Relaxed crystal structures

Ti3Sn (Cmcm), relaxed in r2SCAN:
{"group": "Cmcm", "cell": {"a": 5.733, "b": 10.495, "c": 4.735}, "sites": [["Ti", "4c", 0, 0.1788, 0.25], ["Ti", "8g", 0.2417, 0.927, 0.25], ["Sn", "4c", 0, 0.6673, 0.25]]}

Nb4SnB4 (Immm), relaxed in PBE:
{"group": "Immm", "cell": {"a": 3.247, "b": 23.113, "c": 3.103}, "sites": [["Sn", "2a", 0, 0, 0], ["Nb", "4g", 0, 0.4043, 0], ["Nb", "4h", 0, 0.2908, 0.5], ["B", "4g", 0, 0.1354, 0], ["B", "4h", 0, 0.1739, 0.5]]}

Hf4SnB2Te (P-6m2), relaxed in r2SCAN:
{"group": "P-6m2", "cell": {"a": 3.529, "c": 13.85}, "sites": [["Sn", "1e", "2/3", "1/3", 0], ["Hf", "2h", "1/3", "2/3", 0.1684], ["B", "2g", 0, 0, 0.2584], ["Hf", "2i", "2/3", "1/3", 0.3467], ["Te", "1d", "1/3", "2/3", 0.5]]}

Zr4SnB2Te (P-6m2), relaxed in r2SCAN:
{"group": "P-6m2", "cell": {"a": 3.577, "c": 14.037}, "sites": [["Sn", "1e", "2/3", "1/3", 0], ["Zr", "2h", "1/3", "2/3", 0.1675], ["B", "2g", 0, 0, 0.2584], ["Zr", "2i", "2/3", "1/3", 0.3488], ["Te", "1d", "1/3", "2/3", 0.5]]}

Ti4SnB2Te (P-6m2), no spin, relaxed in r2SCAN:
{"group": "P-6m2", "cell": {"a": 3.344, "c": 13.25}, "sites": [["Sn", "1e", "2/3", "1/3", 0], ["Ti", "2h", "1/3", "2/3", 0.172], ["B", "2g", 0, 0, 0.2589], ["Ti", "2i", "2/3", "1/3", 0.3453], ["Te", "1d", "1/3", "2/3", 0.5]]}

HfNbSnB (P63mc), relaxed in PBE:
{"group": "P6_3mc", "cell": {"a": 3.351, "c": 14.434}, "sites": [["B", "2a", 0, 0, 0], ["Hf", "2b", "1/3", "2/3", 0.0915], ["Sn", "2b", "1/3", "2/3", 0.7593], ["Nb", "2b", "1/3", "2/3", 0.4174]]}

HfNbSnB (P-3m1), relaxed in PBE:
{"group": "P-3m1", "cell": {"a": 3.363, "c": 14.416}, "sites": [["B", "1a", 0, 0, 0], ["B", "1b", 0, 0, 0.5], ["Hf", "2d", "1/3", "2/3", 0.0886], ["Sn", "2d", "2/3", "1/3", 0.2573], ["Nb", "2d", "1/3", "2/3", 0.4165]]}

HfNbSnB (P-6m2), relaxed in r2SCAN:
{"group": "P-6m2", "cell": {"a": 3.344, "c": 14.335}, "sites": [["Sn", "1e", "2/3", "1/3", 0], ["Hf", "2h", "1/3", "2/3", 0.1669], ["B", "2g", 0, 0, 0.2584], ["Nb", "2i", "2/3", "1/3", 0.3423], ["Sn", "1d", "1/3", "2/3", 0.5]]}

Hf6SnBAs (P-6), relaxed in r2SCAN:
{"group": "P-6", "cell": {"a": 7.4, "c": 3.584}, "sites": [["B", "1a", 0, 0, 0], ["Hf", "3k", 0.2353, 0.0015, 0.5], ["Hf", "3j", 0.6093, 0.0164, 0], ["Sn", "1d", "1/3", "2/3", 0.5], ["As", "1f", "2/3", "1/3", 0.5]]}

Hf6SnSi2 (P-6), no spin, relaxed in r2SCAN:
{"group": "P-6", "cell": {"a": 7.423, "c": 3.749}, "sites": [["Si", "1a", 0, 0, 0], ["Hf", "3k", 0.2538, 0.0074, 0.5], ["Hf", "3j", 0.6086, 0.0182, 0], ["Sn", "1d", "1/3", "2/3", 0.5], ["Si", "1f", "2/3", "1/3", 0.5]]}

Hf5TaSn2B (Amm2), relaxed in r2SCAN:
{"group": "Amm2", "cell": {"a": 3.626, "b": 12.898, "c": 7.479}, "sites": [["B", "2a", 0, 0, 0], ["Ta", "2b", 0.5, 0, 0.2146], ["Hf", "4e", 0.5, 0.1141, 0.8694], ["Hf", "2a", 0, 0, 0.5905], ["Hf", "4d", 0, 0.3126, 0.6788], ["Sn", "4e", 0.5, 0.3321, -0.0152]]}

Ti6SnBAs (P-6), no spin, relaxed in r2SCAN:
{"group": "P-6", "cell": {"a": 6.928, "c": 3.406}, "sites": [["B", "1a", 0, 0, 0], ["Ti", "3k", 0.2318, 0.0043, 0.5], ["Ti", "3j", 0.6227, 0.0192, 0], ["Sn", "1d", "1/3", "2/3", 0.5], ["As", "1f", "2/3", "1/3", 0.5]]}

Ti6SnBSb (P-6), no spin, relaxed in r2SCAN:
{"group": "P-6", "cell": {"a": 7.071, "c": 3.471}, "sites": [["B", "1a", 0, 0, 0], ["Ti", "3k", 0.2229, -0.001, 0.5], ["Ti", "3j", 0.6295, 0.0035, 0], ["Sn", "1d", "1/3", "2/3", 0.5], ["Sb", "1f", "2/3", "1/3", 0.5]]}

Ti5MoSnB2 (Pm), relaxed in PBE:
{"group": "Pm", "cell": {"a": 6.951, "b": 3.263, "c": 6.856, "beta": 121.44}, "sites": [["B", "1a", 0, 0, 0], ["Mo", "1b", 0.2314, 0.5, 0.0176], ["Ti", "1b", 0.9667, 0.5, 0.231], ["Ti", "1b", 0.75, 0.5, 0.7589], ["Ti", "1a", 0.6025, 0, 0.0613], ["Ti", "1a", 0.9353, 0, 0.5816], ["Ti", "1a", 0.4139, 0, 0.3728], ["Sn", "1b", 0.3175, 0.5, 0.6681], ["B", "1b", 0.6523, 0.5, 0.3407]]}

Zr6SnBAs (P-6), relaxed in r2SCAN:
{"group": "P-6", "cell": {"a": 7.502, "c": 3.656}, "sites": [["B", "1a", 0, 0, 0], ["Zr", "3k", 0.2361, 0.0026, 0.5], ["Zr", "3j", 0.6086, 0.0162, 0], ["Sn", "1d", "1/3", "2/3", 0.5], ["As", "1f", "2/3", "1/3", 0.5]]}
